Relaxed structures: P4/mbm Hf3Si2(110) on P63/mmc Mg(10-11)

2 cells of Hf3Si2(110) on 4 of Mg(10-11), with [001] along [01-1-1]; the film is strained by +4.1% and −1.1% in the plane and −0.8% along its normal. The learned potential PET-MAD placed the film on the substrate, for up to three pairs of terminations. DFT then relaxed up to 6 Å on each side of the interface, with the rest of the substrate held and the rest of the film rigid, and the same atoms of each slab alone.

The interface (36 Hf, 40 Mg and 24 Si atoms), relaxed in r2SCAN+rVV10:
100
Lattice="-4.7126 5.9012 0 -7.8544 -5.9012 0 0 0 40.32" pbc="T T F"
Mg -7.851 -4.403 7.335
Mg -9.421 1.499 7.335
Mg -6.28 1.499 7.335
Mg -3.138 1.499 7.335
Mg -10.992 -1.214 7.681
Mg -7.851 -1.214 7.681
Mg -4.709 -1.214 7.681
Mg -6.28 4.687 7.681
Mg -9.421 -3.069 9.717
Mg -6.28 -3.069 9.717
Mg -7.851 2.832 9.717
Mg -4.709 2.832 9.717
Mg -7.853 -5.814 10.138
Mg -9.424 0.087 10.138
Mg -6.282 0.087 10.138
Mg -3.141 0.087 10.138
Mg -10.996 -1.766 12.145
Mg -7.854 -1.765 12.145
Mg -4.713 -1.766 12.145
Mg -6.284 4.136 12.145
Mg -6.284 -4.507 12.548
Mg -7.854 1.394 12.548
Mg -4.713 1.394 12.548
Mg -1.571 1.394 12.548
Mg -4.744 5.493 14.533
Mg -3.191 -0.455 14.588
Mg -9.447 -0.366 14.67
Mg -6.341 -0.426 14.75
Mg -7.709 -3.167 14.906
Mg -6.234 2.678 14.945
Mg -3.018 2.706 14.869
Mg -4.609 -3.173 15.039
Mg -1.57 1 16.919
Mg -11.058 1.027 17.12
Mg -4.709 1.006 17.062
Mg -4.303 4.048 17.09
Mg -8.928 -1.837 17.297
Mg -2.756 -1.887 17.369
Mg -7.929 0.992 17.561
Mg -5.826 -1.823 17.689
Hf -2.885 2.539 19.283
Hf -0.715 -0.459 19.381
Hf -7.63 -3.528 19.706
Hf -10.182 -0.331 19.713
Hf -3.857 -0.258 19.734
Hf -5.94 2.395 19.672
Hf -4.492 -3.343 20.404
Hf -6.968 -0.465 20.458
Si -1.814 1.068 21.108
Si -4.137 3.975 21.074
Si -6.697 -2.643 22.14
Si -4.753 -1.182 22.148
Si -9.078 0.347 22.136
Si -7.092 1.764 22.129
Hf -7.118 -5.304 22.211
Hf -9.447 -2.328 22.2
Hf -1.991 -1.471 22.189
Hf -4.348 1.487 22.225
Si -1.799 1.048 23.468
Si -4.153 3.995 23.457
Hf -4.532 -3.374 23.862
Hf -6.919 -0.435 23.861
Hf -7.689 -3.38 24.647
Hf -10.045 -0.43 24.647
Hf -3.762 -0.428 24.646
Hf -6.119 2.522 24.646
Hf -0.619 -0.429 25.398
Hf -2.976 2.522 25.398
Si -5.726 -1.905 25.878
Si -8.082 1.045 25.878
Hf -5.912 -4.405 27.097
Si -8.678 -4.124 27.096
Hf -3.183 -2.356 27.097
Hf -8.268 -1.454 27.097
Si -11.034 -1.174 27.096
Si -2.773 0.316 27.098
Hf -5.539 0.595 27.097
Si -5.13 3.266 27.098
Si -5.726 -1.906 28.306
Si -8.082 1.045 28.306
Hf -0.62 -0.428 28.785
Hf -2.976 2.522 28.785
Hf -7.693 -3.379 29.533
Hf -10.05 -0.429 29.533
Hf -3.761 -0.431 29.531
Hf -6.117 2.519 29.531
Hf -4.545 -3.379 30.33
Hf -6.902 -0.428 30.33
Si -1.802 1.046 30.728
Si -4.158 3.997 30.728
Si -6.69 -2.625 31.949
Si -9.046 0.325 31.949
Hf -7.136 -5.311 31.983
Hf -9.492 -2.361 31.983
Hf -1.964 -1.451 31.983
Si -4.761 -1.184 31.953
Hf -4.321 1.5 31.983
Si -7.118 1.767 31.953
Si -1.8 1.045 33.076
Si -4.156 3.995 33.076

The strained slab of P4/mbm Hf3Si2(110) alone (36 Hf and 24 Si atoms), relaxed in r2SCAN+rVV10:
60
Lattice="-4.7126 5.9012 0 -7.8544 -5.9012 0 0 0 26.88" pbc="T T F"
Hf -0.551 -0.381 6.488
Hf -3.029 2.451 6.487
Hf -7.862 -3.193 6.988
Hf -9.882 -0.633 6.99
Hf -3.573 -0.637 6.989
Hf -6.263 2.703 6.99
Hf -4.594 -3.422 7.857
Hf -6.84 -0.408 7.857
Si -1.79 1.035 8.307
Si -4.146 3.986 8.29
Hf -7.075 -5.292 9.435
Hf -4.359 1.461 9.435
Si -6.739 -2.626 9.457
Hf -9.487 -2.377 9.506
Hf -1.947 -1.454 9.506
Si -4.695 -1.205 9.457
Si -9.051 0.278 9.458
Si -7.096 1.792 9.458
Si -1.79 1.035 10.717
Si -4.146 3.986 10.709
Hf -4.556 -3.4 11.161
Hf -6.878 -0.431 11.161
Hf -7.68 -3.391 11.931
Hf -10.037 -0.441 11.931
Hf -3.754 -0.439 11.93
Hf -6.11 2.511 11.93
Hf -0.611 -0.44 12.682
Hf -2.967 2.511 12.682
Si -5.717 -1.916 13.162
Si -8.074 1.035 13.162
Hf -5.903 -4.416 14.38
Si -8.669 -4.135 14.38
Hf -3.174 -2.366 14.381
Hf -8.259 -1.465 14.38
Si -11.026 -1.185 14.38
Si -2.765 0.305 14.382
Hf -5.53 0.584 14.381
Si -5.121 3.255 14.382
Si -5.717 -1.917 15.589
Si -8.074 1.034 15.589
Hf -0.611 -0.439 16.069
Hf -2.967 2.511 16.069
Hf -7.685 -3.39 16.816
Hf -10.041 -0.44 16.816
Hf -3.752 -0.442 16.815
Hf -6.109 2.508 16.815
Hf -4.537 -3.39 17.614
Hf -6.893 -0.439 17.614
Si -1.794 1.035 18.011
Si -4.15 3.986 18.011
Si -6.682 -2.636 19.233
Si -4.753 -1.195 19.237
Si -9.038 0.314 19.233
Si -7.109 1.756 19.237
Hf -7.127 -5.322 19.267
Hf -9.484 -2.371 19.267
Hf -1.956 -1.462 19.266
Hf -4.312 1.489 19.266
Si -1.791 1.034 20.359
Si -4.147 3.984 20.359

The interface (36 Hf, 40 Mg and 24 Si atoms), relaxed in r2SCAN+rVV10:
100
Lattice="-4.7126 5.9012 0 -7.8544 -5.9012 0 0 0 38.4" pbc="T T F"
Mg -7.851 -4.403 6.783
Mg -9.421 1.499 6.783
Mg -6.28 1.499 6.783
Mg -3.138 1.499 6.783
Mg -10.992 -1.214 7.129
Mg -7.851 -1.214 7.129
Mg -4.709 -1.214 7.129
Mg -6.28 4.687 7.129
Mg -9.421 -3.069 9.166
Mg -6.28 -3.069 9.166
Mg -7.851 2.832 9.166
Mg -4.709 2.832 9.166
Mg -7.853 -5.814 9.586
Mg -9.424 0.087 9.586
Mg -6.282 0.087 9.586
Mg -3.141 0.087 9.586
Mg -10.996 -1.766 11.594
Mg -7.854 -1.765 11.594
Mg -4.713 -1.766 11.594
Mg -6.284 4.136 11.594
Mg -6.284 -4.507 11.996
Mg -7.854 1.394 11.996
Mg -4.713 1.394 11.996
Mg -1.571 1.394 11.996
Mg -6.309 -0.419 13.8
Mg -3.042 -0.47 13.98
Mg -9.395 -0.391 14.031
Mg -7.998 -3.242 14.402
Mg -4.939 -2.94 14.408
Mg -6.309 2.508 14.417
Mg -4.648 5.378 14.383
Mg -3.181 2.617 14.512
Mg -4.731 0.316 16.39
Mg -7.152 -1.119 16.498
Mg -2.835 -2.068 16.631
Mg -8.858 1.336 16.582
Mg -1.74 0.525 16.766
Mg -10.102 -1.202 16.879
Mg -7.096 -3.848 17.296
Mg -4.643 3.039 17.3
Si -9.811 -3.34 18.335
Si -12.207 -0.384 18.286
Hf -4.901 -1.978 18.828
Hf -6.862 1.173 18.821
Hf -7.955 -1.707 19.423
Hf -10.04 0.906 19.428
Hf -3.82 0.889 19.398
Hf -6.458 4.199 19.44
Hf -8.585 -4.785 20.239
Hf -3.207 3.994 20.229
Si -5.887 -0.399 20.724
Si -8.244 2.546 20.703
Hf -6.083 -2.916 21.874
Si -8.839 -2.609 21.905
Hf -3.367 -0.856 21.916
Hf -8.416 0.057 21.916
Si -11.172 0.313 21.904
Si -2.947 1.811 21.899
Hf -5.697 2.115 21.875
Si -5.322 4.788 21.906
Si -5.891 -0.4 23.141
Si -8.248 2.55 23.135
Hf -8.628 -4.818 23.603
Hf -11.01 -1.882 23.603
Hf -7.855 -1.874 24.367
Hf -10.211 1.076 24.367
Hf -3.927 1.075 24.368
Hf -6.284 4.026 24.368
Hf -4.712 -1.875 25.119
Hf -7.068 1.076 25.119
Si -9.819 -3.351 25.599
Si -12.175 -0.4 25.599
Hf -7.275 -3.801 26.818
Si -6.866 -1.13 26.819
Hf -9.632 -0.851 26.818
Hf -2.15 0.05 26.818
Si -4.916 0.331 26.817
Si -9.223 1.82 26.819
Hf -4.506 3.001 26.818
Si -7.273 3.282 26.817
Si -9.82 -3.351 28.033
Si -12.176 -0.401 28.033
Hf -4.712 -1.875 28.535
Hf -7.069 1.075 28.535
Hf -7.849 -1.87 29.251
Hf -10.206 1.08 29.251
Hf -3.939 1.07 29.253
Hf -6.295 4.021 29.253
Hf -8.642 -4.827 30.077
Hf -10.998 -1.876 30.077
Si -5.891 -0.401 30.603
Si -8.248 2.549 30.603
Hf -6.146 -2.945 31.542
Hf -3.289 -0.807 31.545
Hf -8.503 0.005 31.542
Hf -5.645 2.143 31.545
Si -8.839 -2.624 31.711
Si -11.196 0.327 31.711
Si -2.947 1.824 31.71
Si -5.303 4.774 31.71

The strained slab of P4/mbm Hf3Si2(110) alone (36 Hf and 24 Si atoms), relaxed in r2SCAN+rVV10:
60
Lattice="-4.7126 5.9012 0 -7.8544 -5.9012 0 0 0 26.88" pbc="T T F"
Si -9.836 -3.353 6.747
Si -12.193 -0.402 6.748
Hf -4.728 -1.875 7.274
Hf -7.091 1.069 7.275
Hf -7.854 -1.89 7.827
Hf -10.215 1.067 7.826
Hf -3.964 1.085 7.827
Hf -6.317 4.03 7.826
Hf -8.661 -4.83 8.661
Hf -11.011 -1.876 8.66
Si -5.909 -0.403 9.108
Si -8.266 2.548 9.108
Hf -6.097 -2.909 10.297
Si -8.837 -2.617 10.315
Hf -3.366 -0.847 10.293
Hf -8.452 0.042 10.293
Si -11.193 0.334 10.314
Si -2.982 1.812 10.315
Hf -5.721 2.104 10.297
Si -5.338 4.762 10.314
Si -5.909 -0.402 11.537
Si -8.266 2.548 11.537
Hf -8.657 -4.828 12.007
Hf -11.016 -1.878 12.007
Hf -7.873 -1.877 12.772
Hf -10.23 1.074 12.772
Hf -3.946 1.072 12.773
Hf -6.302 4.023 12.773
Hf -4.73 -1.877 13.524
Hf -7.087 1.073 13.524
Si -9.837 -3.353 14.004
Si -12.193 -0.403 14.004
Hf -7.294 -3.804 15.223
Si -6.885 -1.133 15.224
Hf -9.65 -0.853 15.223
Hf -2.168 0.048 15.222
Si -4.935 0.328 15.222
Si -9.241 1.818 15.224
Hf -4.525 2.998 15.222
Si -7.291 3.279 15.222
Si -9.838 -3.354 16.437
Si -12.194 -0.403 16.437
Hf -4.731 -1.878 16.939
Hf -7.087 1.073 16.939
Hf -7.868 -1.873 17.656
Hf -10.224 1.078 17.656
Hf -3.957 1.068 17.657
Hf -6.314 4.018 17.657
Hf -8.661 -4.829 18.481
Hf -11.017 -1.879 18.481
Si -5.91 -0.404 19.008
Si -8.266 2.547 19.008
Hf -6.165 -2.948 19.947
Hf -8.521 0.003 19.947
Hf -3.307 -0.81 19.95
Hf -5.664 2.141 19.95
Si -8.858 -2.626 20.116
Si -11.214 0.324 20.116
Si -2.965 1.821 20.114
Si -5.321 4.772 20.114

The interface (36 Hf, 40 Mg and 24 Si atoms), relaxed in r2SCAN+rVV10:
100
Lattice="-4.7126 5.9012 0 -7.8544 -5.9012 0 0 0 38.4" pbc="T T F"
Mg -7.851 -4.403 6.651
Mg -9.421 1.499 6.651
Mg -6.28 1.499 6.651
Mg -3.138 1.499 6.651
Mg -10.992 -1.214 6.997
Mg -7.851 -1.214 6.997
Mg -4.709 -1.214 6.997
Mg -6.28 4.687 6.997
Mg -9.421 -3.069 9.034
Mg -6.28 -3.069 9.034
Mg -7.851 2.832 9.034
Mg -4.709 2.832 9.034
Mg -7.853 -5.814 9.454
Mg -9.424 0.087 9.454
Mg -6.282 0.087 9.454
Mg -3.141 0.087 9.454
Mg -10.996 -1.766 11.461
Mg -7.854 -1.765 11.461
Mg -4.713 -1.766 11.461
Mg -6.284 4.136 11.461
Mg -6.284 -4.507 11.864
Mg -7.854 1.394 11.864
Mg -4.713 1.394 11.864
Mg -1.571 1.394 11.864
Mg -4.763 5.506 13.801
Mg -3.218 -0.437 13.917
Mg -9.484 -0.35 14.023
Mg -3.027 2.711 14.06
Mg -7.687 -3.168 14.232
Mg -6.36 -0.423 14.218
Mg -6.213 2.656 14.293
Mg -4.584 -3.163 14.468
Mg -1.601 1.105 16.111
Mg -4.164 4.061 16.261
Mg -11.068 1.048 16.535
Mg -4.716 1.01 16.518
Mg -8.87 -1.785 16.616
Mg -2.598 -1.743 16.63
Mg -7.911 1.149 17.223
Mg -5.707 -1.867 17.313
Si -0.543 -0.342 18.02
Si -2.883 2.567 17.978
Si -5.44 -4.045 19.093
Hf -8.211 -3.76 19.109
Si -3.486 -2.59 19.102
Si -7.801 -1.08 19.09
Hf -10.591 -0.814 19.125
Hf -3.063 0.088 19.136
Si -5.835 0.364 19.091
Hf -5.42 3.035 19.106
Si -2.894 2.588 20.343
Si -0.538 -0.364 20.36
Hf -5.643 -1.836 20.737
Hf -7.999 1.109 20.736
Hf -6.425 -4.778 21.529
Hf -2.504 -1.851 21.531
Hf -8.776 -1.832 21.524
Hf -4.864 1.108 21.529
Hf -1.717 1.112 22.274
Hf -4.07 4.062 22.272
Si -4.464 -3.314 22.747
Si -6.82 -0.363 22.748
Si -7.416 -5.533 23.966
Hf -7.006 -2.863 23.966
Si -9.773 -2.583 23.966
Si -1.512 -1.093 23.967
Hf -4.277 -0.814 23.966
Hf -9.363 0.087 23.966
Si -3.868 1.858 23.967
Hf -6.634 2.137 23.966
Si -4.465 -3.315 25.186
Si -6.822 -0.364 25.186
Hf -1.713 1.112 25.666
Hf -4.07 4.063 25.666
Hf -6.428 -4.788 26.417
Hf -8.784 -1.837 26.417
Hf -2.5 -1.839 26.418
Hf -4.856 1.112 26.418
Hf -5.641 -1.837 27.167
Hf -7.997 1.114 27.167
Si -0.536 -0.364 27.622
Si -2.893 2.587 27.622
Si -5.451 -4.045 28.869
Hf -8.199 -3.756 28.863
Si -3.474 -2.58 28.87
Si -7.807 -1.094 28.869
Hf -10.556 -0.806 28.863
Hf -3.081 0.081 28.863
Si -5.831 0.371 28.87
Hf -5.437 3.031 28.863
Si -0.535 -0.363 30.021
Si -2.891 2.587 30.021
Hf -5.642 -1.838 30.461
Hf -7.999 1.113 30.461
Hf -6.431 -4.787 31.32
Hf -8.787 -1.837 31.32
Hf -2.494 -1.839 31.321
Hf -4.851 1.112 31.321
Hf -1.715 1.11 31.832
Hf -4.072 4.061 31.832

The strained slab of P4/mbm Hf3Si2(110) alone (36 Hf and 24 Si atoms), relaxed in r2SCAN+rVV10:
60
Lattice="-4.7126 5.9012 0 -7.8544 -5.9012 0 0 0 26.88" pbc="T T F"
Si -0.528 -0.361 6.51
Si -2.884 2.589 6.51
Si -5.43 -4.04 7.621
Hf -8.212 -3.76 7.571
Si -3.479 -2.584 7.62
Si -7.786 -1.089 7.621
Hf -10.569 -0.81 7.571
Hf -3.054 0.087 7.571
Si -5.835 0.367 7.62
Hf -5.41 3.038 7.571
Si -0.528 -0.361 8.86
Si -2.884 2.589 8.86
Hf -5.632 -1.836 9.244
Hf -7.989 1.114 9.243
Hf -6.417 -4.782 10.061
Hf -8.773 -1.831 10.061
Hf -2.493 -1.842 10.062
Hf -4.85 1.109 10.062
Hf -1.706 1.114 10.793
Hf -4.062 4.064 10.793
Si -4.455 -3.312 11.283
Si -6.811 -0.361 11.283
Si -7.407 -5.531 12.495
Hf -6.997 -2.861 12.496
Si -9.763 -2.581 12.495
Si -1.503 -1.091 12.497
Hf -4.268 -0.812 12.496
Hf -9.353 0.089 12.496
Si -3.859 1.859 12.497
Hf -6.624 2.139 12.496
Si -4.456 -3.313 13.716
Si -6.812 -0.362 13.716
Hf -1.704 1.114 14.196
Hf -4.06 4.065 14.196
Hf -6.419 -4.786 14.947
Hf -8.775 -1.835 14.947
Hf -2.491 -1.837 14.948
Hf -4.847 1.114 14.948
Hf -5.631 -1.835 15.697
Hf -7.988 1.116 15.697
Si -0.527 -0.362 16.152
Si -2.883 2.588 16.152
Si -5.442 -4.043 17.399
Hf -8.19 -3.755 17.393
Si -3.465 -2.578 17.4
Si -7.798 -1.093 17.399
Hf -10.546 -0.804 17.393
Hf -3.071 0.083 17.393
Si -5.821 0.372 17.4
Hf -5.427 3.033 17.393
Si -0.526 -0.361 18.551
Si -2.882 2.589 18.551
Hf -5.633 -1.836 18.991
Hf -7.989 1.114 18.991
Hf -6.421 -4.786 19.851
Hf -8.778 -1.835 19.851
Hf -2.485 -1.837 19.851
Hf -4.841 1.113 19.851
Hf -1.706 1.112 20.362
Hf -4.062 4.062 20.362
